Relaxed structures from a DFT study of the etch step (*O)Si(CH3)3 + HF(g) + NH3(g) → *OH + NH3(g) + SiF(CH3)3(g) (HF breaking the last Si-O back bond, with NH3 as the proton's relay) on α-cristobalite SiO2(101) with 4.9 single silanols per nm²

They can include metastable forms, forms that only their symmetry keeps from distorting, and reference structures, such as a clean host or a free molecule. Many lattices were held, and may come from another functional. Learned potentials proposed many of the starting structures, and made any amorphous part.

A slab (3 C, 1 F, 28 H, 1 N, 64 O and 33 Si atoms), relaxed in r2SCAN+rVV10 with the first 40 atoms held:
130
Lattice="12.8567 0 0 -2.0524 12.6918 0 0 0 27.5" pbc="T T F"
H 7.08 2.814 6
H 3.353 5.987 6
H -0.375 9.16 6
H 8.755 12.333 6
H 1.73 0.184 6.474
H 10.859 3.357 6.474
H 7.132 6.53 6.474
H 3.405 9.703 6.474
O 5.86 1.102 7.332
O 2.133 4.275 7.332
O 11.262 7.448 7.332
O 7.535 10.621 7.332
Si 6.589 2.542 7.355
Si 2.862 5.715 7.355
Si -0.866 8.888 7.355
Si 8.264 12.061 7.355
Si 2.254 0.295 7.843
O 9.267 0.518 7.773
Si 11.383 3.467 7.843
O 5.539 3.691 7.773
Si 7.656 6.64 7.843
O 1.812 6.864 7.773
Si 3.929 9.813 7.843
O 10.941 10.037 7.773
O 0 2.816 7.898
O 9.129 5.989 7.898
O 5.402 9.162 7.898
O 1.675 12.335 7.898
Si 5.232 0.017 8.345
O 2.383 1.84 8.29
Si 1.505 3.19 8.345
O 11.512 5.013 8.29
Si 10.634 6.363 8.345
O 7.785 8.186 8.29
Si 6.907 9.536 8.345
O 4.058 11.358 8.29
O 7.806 2.577 8.414
O 4.078 5.75 8.414
O 0.351 8.923 8.414
O 9.481 12.096 8.414
Si 9.11 1.727 8.836
Si 1.646 8.066 8.848
Si 10.775 11.235 8.848
O 10.413 2.677 8.867
Si 5.377 4.891 8.856
O 6.681 5.845 8.865
O 2.953 9.018 8.869
O -0.774 12.188 8.869
O 5.301 0.624 9.842
O 1.517 3.807 9.838
O 10.71 7.011 9.813
O 6.902 10.145 9.849
O 8.93 1.153 10.33
O 5.189 4.299 10.349
O 1.402 7.503 10.341
O 10.53 10.648 10.331
O 9.308 5.312 11.22
O 1.844 11.605 11.248
Si 4.682 0.331 11.299
Si 0.955 3.549 11.327
Si 10.086 6.733 11.267
Si 6.359 9.851 11.347
O 0.228 2.101 11.359
O 5.614 8.421 11.354
O 9.056 7.917 11.611
O 3.646 1.508 11.67
O -0.088 4.71 11.724
Si 9.493 1.354 11.827
Si 2 7.62 11.838
Si 11.112 10.768 11.832
O 5.324 11.023 11.79
Si 5.753 4.451 11.864
O 3.47 6.975 11.876
O -0.263 10.123 11.877
O 10.945 0.666 12.004
O 7.244 3.841 11.982
O 9.637 2.9 12.268
Si 8.765 4.263 12.331
O 5.841 5.994 12.317
O 2.12 9.175 12.319
Si 1.238 10.528 12.289
O -1.592 12.319 12.275
O 5.829 0.305 12.441
Si 12.481 1.008 12.376
O 2.184 3.584 12.377
O 11.262 6.741 12.371
Si 4.96 7.356 12.403
O 7.57 9.907 12.414
O 8.447 0.596 12.788
Si 3.461 2.678 12.777
O 4.784 3.596 12.842
Si -0.293 5.892 12.822
Si 8.856 8.997 12.807
Si 5.16 12.25 12.826
O 1.016 6.843 12.853
O 10.152 9.981 12.856
O 8.986 4.877 13.821
O 1.33 11.12 13.816
O -0.208 1.631 13.876
O 4.881 7.927 13.888
H 8.728 5.795 13.998
H 1.15 12.057 13.965
O 3.179 1.958 14.215
O 8.655 8.205 14.19
O -0.501 5.317 14.319
O 5.103 11.751 14.374
H 8.173 12.256 14.44
H 11.467 4.996 14.514
H 12.201 1.168 14.59
H 2.301 2.132 14.573
H 5.739 8.278 14.602
H 3.844 8.838 14.568
H 7.836 8.41 14.731
H 2.465 9.893 14.833
H 4.017 10.451 14.99
H 8.231 2.01 15.078
N 3.403 9.633 15.149
F 6.483 8.72 15.379
H 7.962 10.799 15.422
C 7.819 11.883 15.405
Si 6.025 12.292 15.681
C 7.779 1.424 15.882
H 6.707 1.646 15.89
H 3.408 9.387 16.133
H 8.433 12.315 16.203
H 8.196 1.783 16.829
H 5.57 10.285 17.039
C 5.385 11.357 17.158
H 4.319 11.537 17.337
H 5.916 11.682 18.058

A slab (3 C, 1 F, 28 H, 1 N, 64 O and 33 Si atoms), relaxed in r2SCAN+rVV10 with the first 40 atoms held:
130
Lattice="12.8567 0 0 -2.0524 12.6918 0 0 0 27.5" pbc="T T F"
H 7.08 2.814 6
H 3.353 5.987 6
H -0.375 9.16 6
H 8.755 12.333 6
H 1.73 0.184 6.474
H 10.859 3.357 6.474
H 7.132 6.53 6.474
H 3.405 9.703 6.474
O 5.86 1.102 7.332
O 2.133 4.275 7.332
O 11.262 7.448 7.332
O 7.535 10.621 7.332
Si 6.589 2.542 7.355
Si 2.862 5.715 7.355
Si -0.866 8.888 7.355
Si 8.264 12.061 7.355
Si 2.254 0.295 7.843
O 9.267 0.518 7.773
Si 11.383 3.467 7.843
O 5.539 3.691 7.773
Si 7.656 6.64 7.843
O 1.812 6.864 7.773
Si 3.929 9.813 7.843
O 10.941 10.037 7.773
O 0 2.816 7.898
O 9.129 5.989 7.898
O 5.402 9.162 7.898
O 1.675 12.335 7.898
Si 5.232 0.017 8.345
O 2.383 1.84 8.29
Si 1.505 3.19 8.345
O 11.512 5.013 8.29
Si 10.634 6.363 8.345
O 7.785 8.186 8.29
Si 6.907 9.536 8.345
O 4.058 11.358 8.29
O 7.806 2.577 8.414
O 4.078 5.75 8.414
O 0.351 8.923 8.414
O 9.481 12.096 8.414
Si 9.103 1.721 8.843
Si 5.381 4.892 8.85
Si 10.775 11.239 8.845
O 10.412 2.67 8.866
O 6.681 5.85 8.866
Si 1.648 8.067 8.857
O 2.955 9.016 8.868
O -0.772 12.188 8.87
O 5.283 0.628 9.836
O 1.553 3.784 9.848
O 10.705 7.013 9.815
O 6.91 10.145 9.849
O 8.875 1.143 10.328
O 5.209 4.299 10.343
O 10.508 10.676 10.333
O 1.429 7.52 10.364
O 9.31 5.258 11.165
Si 10.051 6.695 11.247
Si 4.675 0.347 11.301
O 0.179 2.074 11.308
Si 0.947 3.498 11.313
O 5.52 8.489 11.332
Si 6.318 9.9 11.335
O 1.842 11.617 11.279
O 3.624 1.534 11.639
O 8.991 7.855 11.6
O -0.089 4.684 11.667
Si 9.44 1.314 11.83
Si 11.082 10.79 11.836
O 5.329 11.1 11.754
O 10.897 0.619 11.933
Si 5.743 4.496 11.86
Si 1.947 7.656 11.895
O -0.294 10.156 11.868
O 3.42 7.015 12.025
O 7.225 3.888 12.062
O 9.627 2.873 12.231
Si 12.405 1.013 12.35
Si 8.776 4.242 12.315
O 5.823 6.053 12.262
Si 1.193 10.575 12.337
O -1.65 12.329 12.338
O 5.826 0.376 12.426
O 2.115 3.5 12.435
O 11.209 6.702 12.376
Si 4.944 7.406 12.39
O 2.042 9.2 12.388
O 7.519 9.853 12.423
O 8.425 0.599 12.842
Si 3.467 2.678 12.774
O 4.733 3.681 12.827
Si -0.339 5.84 12.771
Si 8.83 8.971 12.764
O 10.108 9.965 12.822
O 0.934 6.83 12.854
Si 5.117 12.26 12.885
O 12.481 1.732 13.814
O 8.975 4.961 13.771
O 1.195 11.221 13.832
O 4.958 7.963 13.907
H 1.003 12.162 13.927
H 9.884 4.959 14.109
O 3.297 1.954 14.227
O -0.709 5.148 14.202
H 8.638 7.279 14.202
O 8.675 8.244 14.205
H 5.716 8.417 14.305
H -0.322 4.28 14.365
O 5.031 11.748 14.386
H 12.17 1.207 14.559
H 4.056 2.012 14.814
H 4.367 11.062 14.774
H 7.667 12.116 14.778
H 9.122 11.096 14.934
H 3.608 9.112 14.998
H 2.432 10.24 15.26
N 3.4 10 15.45
C 8.326 11.604 15.485
F 6.454 9.443 15.661
H 8.79 12.357 16.136
H 3.522 9.877 16.448
Si 7.363 10.439 16.566
H 9.125 8.759 16.881
H 5.484 11.955 17.027
C 8.489 9.343 17.551
C 6.167 11.365 17.644
H 7.923 8.647 18.177
H 9.137 9.931 18.209
H 5.58 10.679 18.262
H 6.694 12.046 18.319

A slab (3 C, 1 F, 28 H, 1 N, 64 O and 33 Si atoms), relaxed in r2SCAN+rVV10 with the first 40 atoms held:
130
Lattice="12.8567 0 0 -2.0524 12.6918 0 0 0 27.5" pbc="T T F"
H 7.08 2.814 6
H 3.353 5.987 6
H -0.375 9.16 6
H 8.755 12.333 6
H 1.73 0.184 6.474
H 10.859 3.357 6.474
H 7.132 6.53 6.474
H 3.405 9.703 6.474
O 5.86 1.102 7.332
O 2.133 4.275 7.332
O 11.262 7.448 7.332
O 7.535 10.621 7.332
Si 6.589 2.542 7.355
Si 2.862 5.715 7.355
Si -0.866 8.888 7.355
Si 8.264 12.061 7.355
Si 2.254 0.295 7.843
O 9.267 0.518 7.773
Si 11.383 3.467 7.843
O 5.539 3.691 7.773
Si 7.656 6.64 7.843
O 1.812 6.864 7.773
Si 3.929 9.813 7.843
O 10.941 10.037 7.773
O 0 2.816 7.898
O 9.129 5.989 7.898
O 5.402 9.162 7.898
O 1.675 12.335 7.898
Si 5.232 0.017 8.345
O 2.383 1.84 8.29
Si 1.505 3.19 8.345
O 11.512 5.013 8.29
Si 10.634 6.363 8.345
O 7.785 8.186 8.29
Si 6.907 9.536 8.345
O 4.058 11.358 8.29
O 7.806 2.577 8.414
O 4.078 5.75 8.414
O 0.351 8.923 8.414
O 9.481 12.096 8.414
Si 9.111 1.723 8.849
Si 1.649 8.061 8.844
O 10.408 2.682 8.862
Si 5.378 4.891 8.854
O 6.679 5.849 8.864
O 2.951 9.02 8.869
Si 10.778 11.238 8.853
O -0.772 12.19 8.866
O 5.215 0.618 9.848
O 1.536 3.866 9.804
O 10.676 7.025 9.815
O 6.908 10.171 9.83
O 1.444 7.423 10.316
O 8.963 1.156 10.352
O 5.2 4.312 10.354
O 10.561 10.673 10.351
O 0.159 2.173 11.238
O 9.18 5.399 11.214
Si 4.61 0.463 11.339
Si 0.888 3.619 11.251
Si 9.992 6.798 11.251
O 5.434 8.59 11.317
Si 6.256 9.988 11.294
O 1.715 11.776 11.445
O -0.171 4.799 11.578
O 8.992 8.018 11.58
O 5.282 11.228 11.627
O 3.63 1.708 11.66
Si 1.933 7.663 11.835
Si 9.463 1.422 11.871
Si 5.69 4.56 11.881
Si 11.073 10.87 11.877
O 10.93 0.811 12.149
O 7.159 3.941 12.134
O 3.399 7.043 12.101
O 2.062 9.237 12.142
O -0.325 10.208 12.057
O 9.577 2.997 12.212
O 5.825 6.14 12.196
O -1.628 12.432 12.259
O 5.808 0.487 12.421
Si 12.489 1.143 12.384
O 2.058 3.717 12.356
Si 8.702 4.345 12.353
O 11.147 6.79 12.388
Si 4.931 7.471 12.374
O 7.437 9.986 12.4
Si 1.207 10.584 12.409
Si -0.392 5.916 12.729
Si 8.753 9.116 12.75
O 8.405 0.682 12.832
Si 3.356 2.846 12.789
O 0.883 6.919 12.83
Si 5.097 12.348 12.789
O 4.64 3.833 12.872
O 10.023 10.114 12.854
O -0.111 1.833 13.839
O 8.931 5.03 13.819
O 5.044 8.043 13.898
O 1.427 10.95 13.975
H 0.815 1.847 14.138
O 2.912 2.216 14.207
H 9.837 4.987 14.157
O -0.719 5.194 14.154
H 8.699 7.443 14.242
H 5.931 8.279 14.202
O 8.417 8.362 14.155
O 4.973 11.653 14.227
H -0.366 4.305 14.288
H 1.806 10.111 14.538
H 3.445 1.512 14.641
H 1.836 12.108 14.695
H 3.308 8.729 14.876
H 1.805 8.089 15.038
H 7.941 12.157 14.95
N 2.366 8.915 15.227
F 4.171 0.194 15.255
H 7.905 1.744 15.386
H 7.589 10.523 15.526
C 7.415 11.585 15.721
Si 5.601 12 15.732
C 7.377 1.108 16.103
H 6.311 1.348 16.053
H 2.431 9.022 16.234
H 4.828 9.855 16.698
H 7.878 11.824 16.684
C 4.673 10.915 16.926
H 3.603 11.139 16.878
H 7.737 1.366 17.104
H 5.005 11.083 17.955

A slab (3 C, 1 F, 28 H, 1 N, 64 O and 33 Si atoms), relaxed in r2SCAN+rVV10 with the first 40 atoms held:
130
Lattice="12.8567 0 0 -2.0524 12.6918 0 0 0 27.5" pbc="T T F"
H 7.08 2.814 6
H 3.353 5.987 6
H -0.375 9.16 6
H 8.755 12.333 6
H 1.73 0.184 6.474
H 10.859 3.357 6.474
H 7.132 6.53 6.474
H 3.405 9.703 6.474
O 5.86 1.102 7.332
O 2.133 4.275 7.332
O 11.262 7.448 7.332
O 7.535 10.621 7.332
Si 6.589 2.542 7.355
Si 2.862 5.715 7.355
Si -0.866 8.888 7.355
Si 8.264 12.061 7.355
Si 2.254 0.295 7.843
O 9.267 0.518 7.773
Si 11.383 3.467 7.843
O 5.539 3.691 7.773
Si 7.656 6.64 7.843
O 1.812 6.864 7.773
Si 3.929 9.813 7.843
O 10.941 10.037 7.773
O 0 2.816 7.898
O 9.129 5.989 7.898
O 5.402 9.162 7.898
O 1.675 12.335 7.898
Si 5.232 0.017 8.345
O 2.383 1.84 8.29
Si 1.505 3.19 8.345
O 11.512 5.013 8.29
Si 10.634 6.363 8.345
O 7.785 8.186 8.29
Si 6.907 9.536 8.345
O 4.058 11.358 8.29
O 7.806 2.577 8.414
O 4.078 5.75 8.414
O 0.351 8.923 8.414
O 9.481 12.096 8.414
Si 9.111 1.723 8.848
Si 1.649 8.061 8.844
O 10.409 2.682 8.864
Si 5.378 4.891 8.854
O 6.679 5.849 8.864
O 2.951 9.02 8.869
Si 10.778 11.238 8.853
O -0.772 12.19 8.867
O 5.217 0.62 9.847
O 1.536 3.862 9.806
O 10.677 7.021 9.816
O 6.906 10.173 9.83
O 1.443 7.424 10.316
O 8.961 1.155 10.352
O 5.198 4.312 10.354
O 10.56 10.671 10.35
O 0.161 2.165 11.241
O 9.187 5.388 11.213
Si 4.609 0.458 11.336
Si 0.891 3.611 11.254
Si 9.996 6.789 11.253
O 5.444 8.578 11.312
Si 6.259 9.98 11.295
O 1.719 11.766 11.432
O -0.169 4.79 11.583
O 8.992 8.006 11.583
O 5.278 11.211 11.64
O 3.628 1.699 11.664
Si 1.935 7.658 11.835
Si 9.463 1.413 11.871
Si 5.692 4.552 11.88
Si 11.075 10.862 11.876
O 10.93 0.801 12.144
O 7.162 3.932 12.128
O 3.402 7.037 12.095
O 2.066 9.231 12.149
O -0.322 10.201 12.05
O 9.578 2.987 12.219
O 5.827 6.131 12.203
O -1.627 12.424 12.263
O 5.807 0.482 12.417
Si 12.489 1.134 12.384
O 2.059 3.707 12.361
Si 8.703 4.336 12.353
O 11.151 6.782 12.39
Si 4.934 7.463 12.371
O 7.442 9.979 12.399
Si 1.21 10.581 12.404
Si -0.388 5.909 12.733
O 8.407 0.67 12.832
Si 3.359 2.838 12.793
O 0.888 6.913 12.83
Si 8.756 9.108 12.75
Si 5.093 12.342 12.793
O 4.645 3.823 12.872
O 10.029 10.102 12.853
O -0.117 1.822 13.841
O 8.927 5.023 13.819
O 5.045 8.041 13.893
O 1.425 10.956 13.967
H 0.808 1.833 14.144
O 2.921 2.209 14.213
H 9.833 4.981 14.159
O -0.711 5.191 14.16
H 8.696 7.433 14.238
H 5.933 8.268 14.199
O 8.42 8.355 14.156
O 4.956 11.659 14.236
H -0.358 4.303 14.295
H 1.821 10.118 14.537
H 3.455 1.503 14.643
H 1.843 12.106 14.679
H 3.329 8.768 14.86
H 7.91 12.145 14.989
H 1.833 8.12 15.057
F 4.185 0.19 15.243
N 2.392 8.953 15.224
H 7.913 1.767 15.369
H 7.525 10.518 15.565
Si 5.562 12.03 15.743
C 7.368 11.584 15.758
H 6.303 1.409 16.016
C 7.362 1.148 16.083
H 2.472 9.079 16.227
H 7.827 11.817 16.724
H 4.742 9.922 16.751
H 3.54 11.234 16.896
C 4.604 10.989 16.954
H 7.713 1.41 17.087
H 4.937 11.173 17.98

A slab (3 C, 1 F, 28 H, 1 N, 64 O and 33 Si atoms), relaxed in r2SCAN+rVV10 with the first 40 atoms held:
130
Lattice="12.8567 0 0 -2.0524 12.6918 0 0 0 27.5" pbc="T T F"
H 7.08 2.814 6
H 3.353 5.987 6
H -0.375 9.16 6
H 8.755 12.333 6
H 1.73 0.184 6.474
H 10.859 3.357 6.474
H 7.132 6.53 6.474
H 3.405 9.703 6.474
O 5.86 1.102 7.332
O 2.133 4.275 7.332
O 11.262 7.448 7.332
O 7.535 10.621 7.332
Si 6.589 2.542 7.355
Si 2.862 5.715 7.355
Si -0.866 8.888 7.355
Si 8.264 12.061 7.355
Si 2.254 0.295 7.843
O 9.267 0.518 7.773
Si 11.383 3.467 7.843
O 5.539 3.691 7.773
Si 7.656 6.64 7.843
O 1.812 6.864 7.773
Si 3.929 9.813 7.843
O 10.941 10.037 7.773
O 0 2.816 7.898
O 9.129 5.989 7.898
O 5.402 9.162 7.898
O 1.675 12.335 7.898
Si 5.232 0.017 8.345
O 2.383 1.84 8.29
Si 1.505 3.19 8.345
O 11.512 5.013 8.29
Si 10.634 6.363 8.345
O 7.785 8.186 8.29
Si 6.907 9.536 8.345
O 4.058 11.358 8.29
O 7.806 2.577 8.414
O 4.078 5.75 8.414
O 0.351 8.923 8.414
O 9.481 12.096 8.414
Si 9.108 1.721 8.849
Si 5.379 4.891 8.85
Si 10.775 11.239 8.848
O 10.409 2.677 8.865
O 6.68 5.849 8.866
Si 1.651 8.066 8.86
O 2.954 9.02 8.866
O -0.772 12.187 8.869
O 5.249 0.635 9.837
O 1.541 3.822 9.829
O 10.669 7.019 9.817
O 6.924 10.161 9.831
O 8.931 1.15 10.349
O 5.2 4.287 10.339
O 10.511 10.684 10.341
O 1.461 7.511 10.368
O 0.129 2.108 11.232
O 9.21 5.341 11.2
Si 4.618 0.393 11.3
Si 0.881 3.543 11.269
Si 9.998 6.756 11.254
O 5.459 8.555 11.311
Si 6.269 9.957 11.29
O 1.775 11.67 11.309
O 3.592 1.602 11.636
O -0.159 4.729 11.613
O 8.977 7.952 11.606
O 5.294 11.201 11.602
Si 9.43 1.375 11.873
Si 5.698 4.527 11.862
Si 1.933 7.682 11.913
O -0.332 10.181 11.942
Si 11.056 10.832 11.855
O 10.893 0.732 12.11
O 7.168 3.912 12.121
O 3.408 7.069 12.131
O 9.576 2.944 12.235
O 5.805 6.098 12.193
Si 8.714 4.305 12.349
O -1.64 12.386 12.301
O 5.783 0.441 12.417
Si 12.441 1.083 12.371
O 2.033 3.557 12.408
O 11.16 6.748 12.38
Si 4.951 7.458 12.398
O 2.022 9.234 12.359
O 7.452 9.96 12.396
Si 1.17 10.601 12.374
Si -0.388 5.87 12.744
O 8.373 0.644 12.843
Si 3.389 2.75 12.76
O 4.655 3.75 12.832
O 0.891 6.852 12.837
Si 8.753 9.074 12.756
O 10.041 10.052 12.845
Si 5.077 12.296 12.779
O -0.22 1.785 13.834
O 8.937 5.004 13.808
O 5.142 8.015 13.907
O 1.236 11.222 13.876
H 0.835 12.089 13.999
H 9.849 4.979 14.137
H 0.67 1.75 14.208
O 3.089 2.061 14.211
O -0.759 5.152 14.162
H 6.042 8.256 14.165
O 8.417 8.351 14.177
O 4.912 11.552 14.177
H -0.422 4.258 14.296
H 8.695 7.431 14.273
H 3.836 1.854 14.786
H 5.885 1.397 15.474
H 4.54 0.214 15.607
H 2.939 9.988 15.723
Si 4.621 11.752 15.796
C 5.516 0.512 16.005
H 8.808 0.248 16.09
H 4.454 9.329 16.327
C 3.791 10.198 16.378
H 6.948 11.233 16.463
C 6.274 12.089 16.582
H 5.395 0.757 17.064
H 3.419 10.318 17.398
H 6.17 12.326 17.643
H 6.396 9.983 18.521
H 5.108 9.035 18.845
N 5.653 9.816 19.192
H 4.762 11.125 19.276
F 4.221 11.944 19.262
H 6.083 9.532 20.064

A slab (16 H, 64 O and 32 Si atoms), relaxed in r2SCAN+rVV10 with the first 40 atoms held:
112
Lattice="12.8567 0 0 -2.0524 12.6918 0 0 0 27.5" pbc="T T F"
H 7.08 2.814 6
H 3.353 5.987 6
H -0.375 9.16 6
H 8.755 12.333 6
H 1.73 0.184 6.474
H 10.859 3.357 6.474
H 7.132 6.53 6.474
H 3.405 9.703 6.474
O 5.86 1.102 7.332
O 2.133 4.275 7.332
O 11.262 7.448 7.332
O 7.535 10.621 7.332
Si 6.589 2.542 7.355
Si 2.862 5.715 7.355
Si -0.866 8.888 7.355
Si 8.264 12.061 7.355
Si 2.254 0.295 7.843
O 9.267 0.518 7.773
Si 11.383 3.467 7.843
O 5.539 3.691 7.773
Si 7.656 6.64 7.843
O 1.812 6.864 7.773
Si 3.929 9.813 7.843
O 10.941 10.037 7.773
O 0 2.816 7.898
O 9.129 5.989 7.898
O 5.402 9.162 7.898
O 1.675 12.335 7.898
Si 5.232 0.017 8.345
O 2.383 1.84 8.29
Si 1.505 3.19 8.345
O 11.512 5.013 8.29
Si 10.634 6.363 8.345
O 7.785 8.186 8.29
Si 6.907 9.536 8.345
O 4.058 11.358 8.29
O 7.806 2.577 8.414
O 4.078 5.75 8.414
O 0.351 8.923 8.414
O 9.481 12.096 8.414
Si 9.102 1.72 8.847
Si 5.381 4.893 8.849
O 10.411 2.669 8.867
O 6.682 5.85 8.865
Si 1.65 8.066 8.857
O 2.954 9.02 8.867
Si 10.777 11.239 8.853
O -0.773 12.191 8.868
O 5.263 0.642 9.83
O 1.546 3.792 9.845
O 10.683 7.014 9.817
O 6.915 10.175 9.828
O 8.87 1.149 10.337
O 5.207 4.304 10.343
O 1.449 7.502 10.359
O 10.549 10.681 10.353
O 9.28 5.286 11.193
Si 4.622 0.385 11.282
O 0.129 2.112 11.293
Si 0.916 3.529 11.304
Si 10.026 6.723 11.255
O 5.489 8.511 11.267
Si 6.277 9.925 11.289
O 1.766 11.669 11.269
O 3.598 1.593 11.617
O -0.106 4.732 11.643
O 8.976 7.894 11.606
O 5.27 11.13 11.661
Si 9.41 1.328 11.849
Si 5.724 4.527 11.862
Si 1.948 7.68 11.893
Si 11.061 10.818 11.882
O 10.87 0.651 11.98
O -0.314 10.203 12.02
O 7.197 3.91 12.094
O 3.421 7.053 12.082
O 5.824 6.09 12.236
O 9.579 2.885 12.253
Si 8.748 4.267 12.342
O 2.054 9.237 12.316
O 5.783 0.405 12.404
Si 12.384 1.057 12.359
O 2.074 3.53 12.437
O 11.188 6.74 12.379
Si 4.957 7.449 12.376
O 7.466 9.917 12.386
Si 1.21 10.61 12.371
O -1.685 12.367 12.357
O 8.385 0.583 12.845
Si 3.436 2.721 12.768
O 4.691 3.739 12.828
Si -0.354 5.879 12.76
O 0.916 6.873 12.846
Si 8.758 9.021 12.754
O 10.048 9.998 12.839
Si 5.069 12.269 12.804
O 12.503 1.807 13.805
O 8.963 4.977 13.797
O 5.087 8.072 13.866
O 1.409 11.225 13.862
H 1.17 12.147 14.018
H 9.872 4.957 14.135
O 3.289 1.973 14.209
O -0.723 5.175 14.185
H 5.975 8.245 14.205
O 8.427 8.297 14.172
H 8.676 7.368 14.255
O 4.932 11.652 14.29
H -0.324 4.313 14.354
H 4.195 11.055 14.453
H 12.41 1.266 14.594
H 3.994 2.133 14.841
